Relaxed structures from a DFT study of interstitial H in amorphous In-Zn oxide (In:Zn = 5:1)

They can include metastable forms and reference structures, such as a clean host or a free molecule. Learned potentials proposed many of the starting structures, and made any amorphous part.

A periodic cell (HIn60O102Zn12, charge +1), relaxed in HSE06:
175
Lattice="13.2354 0 0 0 13.2354 0 0 0 13.2354" pbc="T T T"
O 3.385 4.287 0.129
In 6.797 6.241 0.388
O 0.797 11.796 0.628
In 7.539 13.167 0.583
O 8.35 1.877 0.68
O 11.628 10.374 0.717
In 12.911 3.159 0.785
O 4.677 6.97 0.751
O 9.139 8.755 0.933
H 2.623 6.736 1.038
O 5.51 12.914 1.034
O 6.661 4.178 1.079
O 0.053 1.111 1.232
O 11.05 6.252 1.247
In 4.191 9 1.236
In 11.207 8.369 1.274
O 1.93 9.237 1.326
Zn 4.876 3.495 1.359
O 1.787 6.366 1.365
O 3.402 2.085 1.492
In 12.075 12.386 1.473
O 6.335 9.441 1.824
O 3.947 10.978 1.832
Zn 2.444 4.541 1.89
In 7.733 2.973 2.443
In 1.896 11.23 2.433
O 7.729 12.13 2.424
O 10.431 13.151 2.424
O 0.871 3.644 2.493
O 6.974 6.73 2.463
In 8.134 8.493 2.665
In 4.396 0.737 2.763
In 1.536 1.601 2.803
O 11.363 3.459 2.785
O 4.168 4.701 2.818
In 1.397 7.843 2.857
In 5.888 11.246 2.891
In 10.405 5.395 2.96
O 2.528 13.058 3.009
In 4.987 6.531 3.076
O 12.51 8.227 3.054
O 3.598 8.037 3.193
O 5.864 2.298 3.332
O 13.114 11.867 3.273
O 8.616 4.544 3.45
In 10.694 1.627 3.484
O 8.635 1.71 3.836
O 9.531 7.261 3.79
In 9.273 12.104 3.853
O 12.96 1.583 4.003
O 1.507 9.705 4.022
O 10.481 10.436 4.014
In 12.536 10.065 4.182
O 3.058 2.105 4.295
O 7.856 9.659 4.321
O 5.367 12.854 4.306
Zn 4.331 3.519 4.373
In 12.781 3.623 4.449
O 1.172 6.458 4.451
O 5.124 10.147 4.601
In 7.912 6.066 4.651
In 6.939 0.981 4.799
O 11.453 5.296 4.813
O 5.941 6.752 5.014
In 3.281 9.26 4.964
In 12.533 6.998 5.149
In 12.821 13.07 5.106
O 10.756 0.239 5.18
In 9.646 9.089 5.38
O 8.01 12.538 5.478
In 6.427 8.76 5.61
O 3.778 4.855 5.669
O 11.727 8.729 5.82
Zn 2.305 1.945 6.03
O 13.034 11.141 5.976
Zn 5.043 11.581 5.998
O 0.877 3.527 6.139
O 11.32 2.957 6.213
In 1.836 5.443 6.205
O 8.306 7.716 6.164
O 1.209 0.382 6.292
O 6.428 2.265 6.367
Zn 10.171 4.495 6.363
O 8.206 4.916 6.403
O 3.969 8.077 6.514
O 3.19 10.723 6.575
In 4.771 6.149 6.925
In 10.239 1.213 6.961
O 0.097 6.375 6.991
O 6.573 10.111 7.097
In 1.563 11.834 7.161
O 9.833 10.313 7.281
In 7.953 11.671 7.394
In 11.973 10.068 7.48
O 5.571 12.547 7.624
O 3.367 2.028 7.689
In 5.263 1.31 7.761
In 12.854 2.789 7.792
In 7.256 3.59 7.821
O 10.307 5.7 7.935
In 8.385 6.638 7.894
O 12.061 0.856 7.956
Zn 3.63 9.29 7.987
O 8.984 0.067 8.123
O 2.809 5.733 8.069
O 6.225 7.137 8.113
O 9.239 2.829 8.202
O 5.297 4.481 8.4
In 12.113 6.351 8.628
O 0.05 11.285 8.572
O 11.5 8.537 8.889
Zn 6.634 9.164 8.859
In 3.298 3.771 8.974
O 2.74 12.269 9.016
O 1.216 2.699 9.188
O 6.597 1.893 9.275
O 12.147 4.146 9.336
O 7.913 5.113 9.323
Zn 4.744 11.771 9.267
O 2.287 8.99 9.402
O 4.881 9.838 9.425
In 9.64 9.772 9.414
O 7.786 10.841 9.441
O 8.363 8.068 9.459
In 8.659 1.342 9.747
In 9.943 4.272 9.674
In 11.872 12.988 9.739
In 2.205 0.914 9.763
In 2.171 6.874 9.785
In 6.016 5.912 9.86
O 0.124 6.759 10.213
In 1.4 10.92 10.153
O 10.631 11.418 10.257
O 10.676 1.283 10.449
O 3.751 2.148 10.387
O 4.35 7.055 10.43
O 2.433 4.861 10.631
O 0.558 13.092 10.666
Zn 5.612 1.23 10.911
In 0.509 3.938 10.855
O 10.578 6.03 10.854
In 12.129 8.333 10.941
Zn 7.385 11.967 10.93
O 5.423 12.49 10.982
O 8.877 3.097 11.142
In 3.853 9.037 11.104
O 13.059 10.146 11.235
In 8.9 7.23 11.378
O 10.15 8.976 11.459
O 8.026 0.464 11.606
O 5.919 5.173 11.806
O 2.611 10.606 11.86
O 2.346 7.415 12.003
In 3.861 5.89 12.202
O 7.097 7.811 12.202
O 2.935 0.266 12.297
O 1.097 2.461 12.29
In 10.417 11.021 12.323
In 10.008 1.471 12.433
In 7.26 3.481 12.381
In 3.364 2.34 12.544
O 5.563 2.266 12.519
O 12.996 4.889 12.618
O 5.078 9.888 12.645
In 0.888 0.325 12.694
O 8.634 5.534 12.748
O 8.222 11.3 12.676
In 10.745 5.117 12.771
Zn 0.739 6.561 12.816
In 4.227 11.924 12.818
O 11.131 12.945 12.857
O 12.709 8.021 12.985
In 0.696 9.86 13.047
O 11.048 3.113 13.148
In 7.222 9.592 13.175

A periodic cell (HIn60O102Zn12, charge +1), relaxed in r2SCAN:
175
Lattice="13.2354 0 0 0 13.2354 0 0 0 13.2354" pbc="T T T"
O 3.398 4.333 0.143
In 0.386 9.641 0.057
O 10.923 2.964 0.152
In 6.797 6.232 0.403
Zn 13.185 6.232 0.406
O 0.869 11.721 0.352
O 8.321 1.859 0.69
In 7.686 13.108 0.679
In 12.887 3.038 0.768
O 11.611 10.329 0.784
O 4.834 6.916 0.863
O 9.036 8.68 0.872
O 6.672 4.156 1.118
In 4.011 8.913 1.061
O 0.155 0.996 1.219
O 11.156 6.114 1.208
O 5.646 12.911 1.188
O 1.584 6.331 1.288
Zn 4.863 3.575 1.391
In 11.015 8.306 1.405
In 12.115 12.401 1.45
O 3.507 2.097 1.534
O 3.922 10.942 1.588
O 1.579 9.395 1.714
O 6.265 9.405 1.761
Zn 2.432 4.707 1.863
In 1.949 11.419 2.174
O 10.537 0.028 2.425
O 0.952 3.589 2.353
O 7.86 11.986 2.443
In 7.798 2.969 2.459
O 7.025 6.679 2.543
In 8.032 8.538 2.651
In 4.501 0.781 2.832
In 1.657 1.631 2.78
O 11.495 3.535 2.812
O 4.128 4.723 2.862
In 1.372 7.596 2.865
In 5.915 11.199 2.857
In 10.49 5.435 3.028
O 12.416 8.084 3.022
In 4.982 6.563 3.057
O 3.513 8.033 3.142
O 2.623 13.056 3.101
O 0.012 11.756 3.197
O 5.939 2.336 3.429
O 8.717 4.513 3.499
In 10.82 1.729 3.592
O 9.551 7.343 3.678
O 8.721 1.674 3.839
O 10.526 10.419 3.942
In 9.396 12.173 3.867
O 13.078 1.645 4.007
In 12.59 9.957 4.132
O 3.143 2.107 4.331
In 13.033 3.841 4.29
O 0.984 5.813 4.308
O 7.785 9.698 4.323
O 5.47 12.815 4.317
Zn 4.439 3.521 4.389
O 5.02 10.118 4.532
In 7.902 6.071 4.6
O 1.165 8.758 4.668
In 7.011 0.999 4.848
O 11.459 5.364 4.911
O 5.906 6.719 5.021
In 3.181 9.167 4.965
In 12.932 13.069 5.033
O 10.858 0.183 5.157
In 12.684 7.047 5.167
In 9.623 9.084 5.312
O 8.148 12.615 5.532
In 6.346 8.748 5.604
O 3.845 4.778 5.721
O 11.657 8.689 5.82
O 13.086 11.121 5.894
Zn 2.326 1.94 6.028
Zn 5.042 11.55 5.955
O 8.265 7.706 6.103
O 11.226 2.914 6.162
O 0.889 3.46 6.155
In 1.887 5.327 6.201
O 1.259 0.372 6.317
Zn 10.165 4.516 6.289
O 6.428 2.309 6.373
O 8.175 4.934 6.402
O 4.083 8.088 6.522
O 3.194 10.687 6.514
In 10.228 1.175 6.919
In 4.83 6.123 6.944
O 0.287 6.486 7.012
O 6.56 10.129 7.072
In 1.569 11.782 7.127
O 9.826 10.319 7.25
In 11.969 10.045 7.408
In 7.967 11.676 7.399
O 5.593 12.544 7.578
In 5.275 1.312 7.742
O 3.341 1.981 7.738
In 12.806 2.809 7.733
O 12.084 0.854 7.913
In 7.256 3.624 7.856
O 10.309 5.727 7.885
In 8.37 6.653 7.869
O 2.864 5.7 8.048
Zn 3.684 9.318 7.963
O 9.058 0.038 8.182
O 9.229 2.84 8.225
O 6.21 7.157 8.201
O 5.305 4.486 8.468
In 12.145 6.374 8.533
O 0.009 11.269 8.528
Zn 6.681 9.177 8.843
O 11.541 8.516 8.88
O 2.756 12.233 8.95
In 3.313 3.806 9.058
O 1.211 2.805 9.152
Zn 4.759 11.818 9.242
O 6.617 1.912 9.268
O 12.133 4.195 9.268
O 7.92 5.163 9.366
O 8.396 8.102 9.414
O 2.337 9.023 9.412
In 9.688 9.781 9.391
O 4.926 9.885 9.379
O 7.812 10.852 9.446
In 2.19 0.954 9.51
In 9.956 4.323 9.632
In 2.178 6.898 9.624
In 11.865 13.012 9.691
In 8.701 1.383 9.754
In 5.98 5.944 9.966
In 1.329 10.894 10.102
O 0.179 6.692 10.173
O 10.719 11.393 10.259
O 3.695 2.142 10.399
O 10.745 1.343 10.456
O 4.204 7.041 10.488
O 0.608 13.091 10.557
O 2.4 4.992 10.705
Zn 5.569 1.303 10.843
In 0.492 4.044 10.824
O 10.589 6.056 10.887
Zn 7.442 12.005 10.918
O 5.494 12.576 10.913
In 12.1 8.173 10.952
In 3.982 9.117 11.082
O 8.947 3.167 11.207
In 8.883 7.233 11.349
O 13.214 9.915 11.306
O 10.146 8.982 11.444
O 8.133 0.466 11.602
O 2.781 10.963 11.673
O 5.865 5.16 11.867
O 7.033 7.788 12.1
O 1.084 2.493 12.268
In 10.423 10.978 12.317
In 10.009 1.4 12.436
In 7.228 3.463 12.386
In 3.686 6.109 12.408
H 2.181 11.121 12.431
O 3.014 0.315 12.508
O 5.559 2.226 12.499
O 5.223 10.08 12.515
In 0.928 0.36 12.574
In 3.366 2.392 12.562
O 12.754 4.719 12.567
O 2.887 8.156 12.605
O 8.265 11.305 12.681
In 10.567 4.905 12.752
O 8.594 5.553 12.766
In 4.465 12.082 12.833
O 11.189 12.887 12.824
O 12.47 7.897 13.033
In 7.2 9.581 13.105

A periodic cell (HIn60O102Zn12, charge +1), relaxed in HSE06:
175
Lattice="13.2354 0 0 0 13.2354 0 0 0 13.2354" pbc="T T T"
O 10.927 2.979 0.133
O 3.401 4.351 0.11
In 0.331 9.673 0.08
In 6.836 6.242 0.421
Zn 13.19 6.245 0.388
O 0.852 11.733 0.351
O 8.324 1.821 0.714
In 12.889 3.024 0.736
In 7.684 13.091 0.698
O 11.592 10.343 0.778
O 4.876 6.915 0.871
O 9.058 8.714 0.919
O 6.69 4.154 1.095
In 4.039 8.906 1.056
O 0.15 0.997 1.192
O 11.151 6.113 1.228
O 5.646 12.897 1.177
O 1.555 6.342 1.323
Zn 4.867 3.604 1.375
In 11.022 8.299 1.407
In 12.109 12.418 1.444
O 3.512 2.126 1.525
O 3.918 10.923 1.583
O 1.559 9.405 1.694
Zn 2.422 4.712 1.832
O 6.279 9.421 1.777
In 1.948 11.416 2.153
O 0.936 3.581 2.326
O 10.571 0.002 2.497
In 7.788 2.962 2.453
O 7.027 6.691 2.547
O 7.855 11.99 2.462
In 8.037 8.533 2.669
In 4.5 0.796 2.806
In 1.65 1.637 2.768
O 11.47 3.518 2.848
O 4.129 4.747 2.841
In 1.371 7.625 2.865
In 5.906 11.208 2.856
In 10.472 5.414 3.032
O 12.412 8.109 3.023
O 2.627 13.072 3.025
In 4.991 6.574 3.057
O 3.523 8.04 3.131
O 0.017 11.745 3.185
O 5.937 2.328 3.411
O 8.685 4.528 3.47
In 10.805 1.721 3.62
O 9.541 7.32 3.701
O 8.711 1.687 3.839
In 9.394 12.152 3.884
O 13.085 1.643 4
O 10.531 10.42 3.991
In 12.592 9.957 4.138
O 3.121 2.104 4.32
In 13.034 3.838 4.274
O 0.963 5.811 4.319
O 7.809 9.67 4.34
O 5.461 12.827 4.288
Zn 4.385 3.537 4.362
O 5.035 10.12 4.54
In 7.905 6.071 4.611
O 1.188 8.774 4.651
In 7.012 0.992 4.832
O 11.451 5.355 4.902
O 5.92 6.737 5.015
In 3.201 9.16 4.962
In 12.922 13.058 5.002
O 10.865 0.209 5.197
In 12.67 7.029 5.165
In 9.637 9.056 5.32
O 8.129 12.596 5.517
In 6.366 8.757 5.613
O 3.821 4.819 5.696
O 11.67 8.674 5.824
O 13.063 11.123 5.886
Zn 5.033 11.562 5.945
Zn 2.296 1.926 6.022
O 8.275 7.701 6.124
O 11.23 2.919 6.228
O 0.873 3.459 6.152
In 1.864 5.321 6.205
O 1.251 0.337 6.279
Zn 10.18 4.53 6.311
O 6.45 2.287 6.37
O 8.185 4.932 6.401
O 4.09 8.091 6.518
O 3.178 10.676 6.507
In 4.816 6.13 6.929
In 10.266 1.178 6.967
O 0.252 6.458 7.01
O 6.591 10.135 7.074
In 1.557 11.768 7.11
O 9.844 10.31 7.265
In 11.973 10.034 7.403
In 8.006 11.665 7.387
O 5.55 12.556 7.566
In 5.272 1.319 7.723
O 3.342 1.984 7.727
In 12.803 2.825 7.751
In 7.262 3.615 7.839
O 10.308 5.731 7.916
In 8.367 6.647 7.878
O 12.098 0.868 7.982
O 2.853 5.697 8.038
Zn 3.682 9.314 7.963
O 9.042 0.055 8.17
O 6.207 7.136 8.185
O 9.221 2.842 8.255
O 5.29 4.472 8.443
O 0.051 11.208 8.51
In 12.141 6.373 8.553
Zn 6.697 9.191 8.841
O 11.537 8.523 8.887
O 2.732 12.241 8.942
In 3.301 3.794 9.044
O 1.205 2.788 9.147
O 6.6 1.91 9.249
Zn 4.745 11.817 9.231
O 12.139 4.198 9.291
O 7.902 5.148 9.345
O 8.4 8.098 9.42
O 2.359 9.001 9.427
In 9.7 9.781 9.399
O 4.933 9.881 9.379
O 7.843 10.861 9.44
In 2.178 0.95 9.497
In 9.941 4.323 9.644
In 2.184 6.881 9.63
In 11.857 13.034 9.749
In 8.68 1.383 9.757
In 5.966 5.915 9.924
In 1.347 10.882 10.091
O 0.179 6.735 10.162
O 10.755 11.381 10.28
O 3.668 2.131 10.392
O 10.709 1.335 10.485
O 4.213 7.024 10.473
O 0.608 13.09 10.572
O 2.386 4.975 10.668
Zn 5.561 1.297 10.833
In 0.5 4.026 10.827
O 10.567 6.028 10.893
In 12.123 8.217 10.944
Zn 7.421 12.002 10.917
O 5.478 12.57 10.909
In 3.999 9.107 11.076
O 8.915 3.171 11.211
In 8.896 7.241 11.35
O 0.03 9.908 11.317
O 10.157 8.986 11.443
O 8.111 0.469 11.586
O 2.796 10.956 11.661
O 5.89 5.2 11.85
O 7.083 7.805 12.149
O 1.094 2.484 12.263
In 10.389 10.987 12.329
In 9.966 1.421 12.448
In 7.209 3.496 12.362
In 3.769 6.115 12.401
H 2.197 11.069 12.418
O 3.042 0.316 12.538
O 5.553 2.267 12.463
O 5.235 10.076 12.513
In 0.977 0.356 12.579
In 3.377 2.398 12.556
O 12.768 4.715 12.565
O 2.964 8.13 12.609
O 8.246 11.307 12.689
In 10.579 4.921 12.763
O 8.614 5.573 12.774
In 4.472 12.066 12.829
O 11.088 12.89 12.877
O 12.454 7.909 13.028
In 7.203 9.588 13.135

A periodic cell (HIn60O102Zn12, charge +1), relaxed in r2SCAN:
175
Lattice="13.2354 0 0 0 13.2354 0 0 0 13.2354" pbc="T T T"
O 10.953 2.971 0.105
O 3.343 4.344 0.08
In 6.813 6.224 0.419
Zn 0.025 6.298 0.399
O 0.718 11.706 0.41
H 2.486 4.483 0.513
In 7.602 13.139 0.593
O 8.287 1.903 0.657
In 12.9 3.051 0.809
O 4.828 6.906 0.844
O 9.034 8.514 0.812
O 11.303 10.433 0.836
O 6.539 4.164 1.14
In 4.088 8.925 1.071
O 5.569 12.921 1.084
O 11.199 6.202 1.166
In 11.136 8.412 1.248
O 0.137 1.018 1.252
O 1.607 6.205 1.424
In 12.09 12.331 1.429
O 3.472 2.114 1.502
Zn 4.735 3.622 1.52
O 1.692 9.437 1.646
O 3.93 10.951 1.619
O 6.297 9.383 1.758
In 1.902 11.454 2.145
In 7.756 3.005 2.439
O 7.796 12.031 2.383
O 10.482 13.204 2.367
O 0.894 3.57 2.469
O 7.023 6.684 2.54
In 8.1 8.518 2.629
In 4.492 0.763 2.75
In 1.611 1.625 2.82
O 11.434 3.536 2.809
Zn 2.172 4.934 2.813
In 1.347 7.737 2.76
In 5.886 11.199 2.813
O 4.07 4.753 2.981
In 10.509 5.494 2.992
O 12.424 8.108 2.997
In 4.999 6.579 3.059
O 3.52 8.029 3.133
O 2.619 13.073 3.07
O 13.23 11.752 3.23
O 5.894 2.344 3.409
O 8.723 4.548 3.433
In 10.758 1.679 3.469
O 9.54 7.317 3.737
O 8.672 1.698 3.803
In 9.337 12.124 3.816
O 12.997 1.603 4.012
O 10.514 10.423 3.993
In 12.563 9.96 4.146
O 3.109 2.146 4.327
O 1.086 5.742 4.338
O 7.82 9.68 4.293
O 5.436 12.821 4.268
In 12.857 3.72 4.448
Zn 4.513 3.46 4.489
O 5.03 10.108 4.512
In 7.912 6.062 4.603
O 1.164 8.737 4.649
In 6.985 0.981 4.815
O 11.486 5.407 4.885
O 5.915 6.71 5.024
In 3.19 9.154 4.952
O 10.789 0.218 5.127
In 12.862 13.051 5.06
In 12.771 7.053 5.151
In 9.642 9.051 5.332
O 8.083 12.564 5.469
In 6.369 8.753 5.57
O 3.865 4.722 5.786
O 11.687 8.66 5.831
O 13.068 11.107 5.912
Zn 5.044 11.546 5.92
Zn 2.322 1.914 6.033
O 8.257 7.708 6.129
O 11.295 2.993 6.177
O 0.884 3.415 6.208
O 1.256 0.345 6.267
O 6.383 2.332 6.324
Zn 10.185 4.565 6.303
In 1.897 5.259 6.265
O 8.195 4.929 6.397
O 4.076 8.072 6.509
O 3.186 10.68 6.488
In 10.238 1.231 6.892
In 4.84 6.128 6.95
O 0.282 6.434 7.018
O 6.569 10.128 7.043
In 1.567 11.78 7.12
O 9.838 10.296 7.255
In 11.985 10.032 7.429
In 7.99 11.659 7.362
O 5.582 12.546 7.533
In 5.257 1.308 7.708
O 3.328 1.986 7.751
In 12.816 2.82 7.812
In 7.251 3.616 7.841
O 12.088 0.865 7.879
O 10.318 5.728 7.917
In 8.378 6.65 7.885
Zn 3.667 9.31 7.938
O 9.04 0.058 8.107
O 2.879 5.697 8.078
O 9.233 2.84 8.188
O 6.22 7.159 8.205
O 5.322 4.494 8.485
O 0.017 11.299 8.537
In 12.147 6.388 8.569
Zn 6.682 9.174 8.812
O 11.553 8.517 8.897
O 2.772 12.267 8.934
In 3.344 3.815 9.089
O 6.61 1.883 9.229
O 1.238 2.841 9.199
Zn 4.77 11.816 9.2
O 12.137 4.203 9.325
O 4.929 9.886 9.328
O 7.92 5.146 9.362
O 8.402 8.085 9.441
O 2.307 9.021 9.359
In 9.685 9.761 9.393
O 7.809 10.843 9.413
In 2.206 0.974 9.546
In 2.174 6.92 9.617
In 8.686 1.355 9.718
In 9.947 4.296 9.653
In 11.874 13.001 9.661
In 6.006 5.965 9.975
In 1.387 10.99 10.121
O 0.18 6.722 10.203
O 10.669 11.416 10.22
O 10.727 1.337 10.392
O 3.721 2.149 10.408
O 4.223 7.098 10.469
O 0.6 13.146 10.539
O 2.427 5.038 10.738
Zn 5.601 1.257 10.83
In 0.523 4.049 10.877
O 10.574 6.016 10.922
Zn 7.409 11.966 10.903
O 5.461 12.533 10.906
In 12.165 8.265 10.984
In 3.961 9.164 11.04
O 8.901 3.114 11.165
O 13.17 10.05 11.255
In 8.916 7.228 11.385
O 10.19 8.967 11.457
O 8.114 0.442 11.587
O 2.7 10.752 11.752
O 5.798 5.166 11.871
O 7.044 7.739 12.085
O 1.121 2.491 12.308
In 3.758 6.151 12.349
In 10.437 11.041 12.279
O 2.936 0.246 12.431
In 10.016 1.415 12.39
In 7.223 3.459 12.417
O 5.558 2.214 12.466
O 5.221 9.993 12.541
In 0.845 0.313 12.597
In 3.395 2.274 12.568
O 12.814 4.746 12.624
O 2.827 8.135 12.612
O 8.245 11.286 12.642
In 10.598 4.924 12.782
O 8.564 5.437 12.783
In 4.312 11.961 12.788
O 11.272 12.962 12.751
In 1.089 9.623 12.912
O 12.751 8.046 13.045
In 7.235 9.545 13.097

A periodic cell (HIn60O102Zn12, charge +1), relaxed in HSE06:
175
Lattice="13.2354 0 0 0 13.2354 0 0 0 13.2354" pbc="T T T"
O 10.957 2.979 0.116
O 3.339 4.372 0.051
In 6.828 6.228 0.428
Zn 0.003 6.29 0.404
O 0.718 11.707 0.394
H 2.487 4.511 0.483
In 7.603 13.133 0.593
O 8.276 1.888 0.666
In 12.92 3.025 0.755
O 4.845 6.918 0.841
O 11.318 10.435 0.813
O 9.063 8.557 0.858
O 6.541 4.166 1.13
In 4.111 8.934 1.062
O 5.577 12.922 1.064
O 0.142 1.006 1.22
O 11.189 6.196 1.191
In 11.154 8.421 1.24
In 12.088 12.331 1.41
O 3.488 2.145 1.487
Zn 4.723 3.666 1.511
O 1.574 6.231 1.451
O 1.702 9.462 1.627
O 3.94 10.95 1.612
O 6.307 9.396 1.771
In 1.908 11.471 2.118
In 7.737 3.005 2.438
O 0.87 3.56 2.416
O 7.796 12.029 2.378
O 10.531 13.172 2.445
O 7.011 6.695 2.534
In 8.103 8.503 2.643
In 4.501 0.777 2.705
In 1.349 7.783 2.739
In 1.604 1.641 2.81
Zn 2.13 4.941 2.811
In 5.883 11.206 2.809
O 11.396 3.523 2.882
O 4.047 4.789 2.969
In 10.491 5.475 3.011
O 12.432 8.139 2.985
O 2.628 13.103 2.994
In 4.998 6.595 3.058
O 3.529 8.045 3.122
O 0.009 11.733 3.214
O 5.88 2.345 3.405
O 8.684 4.563 3.416
In 10.738 1.669 3.502
O 8.651 1.694 3.783
O 9.523 7.293 3.759
In 9.329 12.097 3.818
O 13.01 1.605 4.008
O 10.517 10.42 4.032
In 12.562 9.957 4.147
O 5.434 12.833 4.228
O 3.066 2.163 4.323
O 7.845 9.655 4.301
O 1.047 5.675 4.367
Zn 4.465 3.474 4.458
In 12.843 3.713 4.465
O 5.041 10.111 4.521
In 7.906 6.061 4.618
O 1.181 8.712 4.64
In 6.986 0.974 4.803
O 11.478 5.416 4.894
O 5.925 6.735 5.017
In 3.206 9.137 4.953
In 12.859 13.036 5.016
O 10.804 0.249 5.169
In 12.786 7.038 5.152
In 9.658 9.019 5.335
O 8.076 12.549 5.453
In 6.392 8.768 5.574
O 3.854 4.754 5.771
O 11.702 8.643 5.827
O 13.047 11.104 5.897
Zn 5.029 11.561 5.905
Zn 2.288 1.897 6.033
O 8.265 7.707 6.15
O 1.243 0.308 6.23
O 11.3 3.001 6.231
O 0.864 3.405 6.23
O 6.418 2.305 6.331
Zn 10.2 4.585 6.327
In 1.884 5.234 6.279
O 8.2 4.931 6.404
O 4.076 8.068 6.508
O 3.162 10.664 6.476
In 10.276 1.233 6.94
In 4.831 6.133 6.94
O 0.271 6.417 7.021
O 6.601 10.137 7.043
In 1.552 11.765 7.1
O 9.857 10.284 7.264
In 8.04 11.646 7.345
In 11.99 10.021 7.42
O 5.525 12.562 7.514
In 5.257 1.319 7.695
O 3.33 1.989 7.742
In 12.809 2.835 7.84
In 7.261 3.607 7.834
In 8.371 6.645 7.896
Zn 3.666 9.307 7.936
O 12.098 0.883 7.957
O 10.315 5.737 7.952
O 9.027 0.073 8.1
O 2.874 5.687 8.076
O 9.233 2.842 8.22
O 6.213 7.137 8.201
O 5.31 4.476 8.47
O 0.048 11.251 8.517
In 12.148 6.393 8.573
Zn 6.697 9.191 8.809
O 11.553 8.521 8.898
O 2.746 12.275 8.921
In 3.336 3.803 9.085
O 6.602 1.878 9.214
O 1.234 2.832 9.202
Zn 4.753 11.817 9.184
O 12.141 4.208 9.346
O 7.905 5.135 9.349
O 4.934 9.885 9.327
O 8.405 8.083 9.445
O 2.329 8.998 9.37
In 9.699 9.755 9.4
O 7.844 10.849 9.403
In 2.193 0.973 9.527
In 2.177 6.907 9.617
In 8.673 1.354 9.724
In 9.936 4.3 9.668
In 11.867 13.013 9.718
In 5.987 5.931 9.944
In 1.403 10.98 10.104
O 0.178 6.753 10.186
O 10.708 11.393 10.243
O 10.695 1.321 10.425
O 3.696 2.135 10.401
O 4.226 7.092 10.472
O 0.604 13.14 10.556
O 2.417 5.032 10.714
Zn 5.605 1.251 10.824
In 0.532 4.045 10.875
O 10.547 5.985 10.944
Zn 7.395 11.96 10.896
O 5.451 12.526 10.895
In 12.178 8.289 10.978
In 3.969 9.163 11.034
O 8.883 3.116 11.174
O 13.222 10.029 11.244
In 8.922 7.227 11.38
O 10.199 8.956 11.454
O 8.087 0.443 11.578
O 2.718 10.756 11.734
O 5.818 5.197 11.859
O 7.093 7.753 12.137
O 1.136 2.484 12.295
In 3.798 6.171 12.347
In 10.398 11.042 12.295
In 9.98 1.439 12.406
O 5.555 2.256 12.427
In 7.218 3.481 12.414
O 2.978 0.252 12.475
O 5.231 9.983 12.539
In 0.912 0.303 12.601
In 3.412 2.284 12.56
O 12.817 4.736 12.614
O 2.856 8.145 12.618
O 8.227 11.282 12.641
In 10.595 4.927 12.806
O 8.567 5.436 12.8
In 4.331 11.948 12.777
O 11.156 12.959 12.802
In 1.112 9.62 12.9
O 12.752 8.046 13.037
In 7.243 9.55 13.127
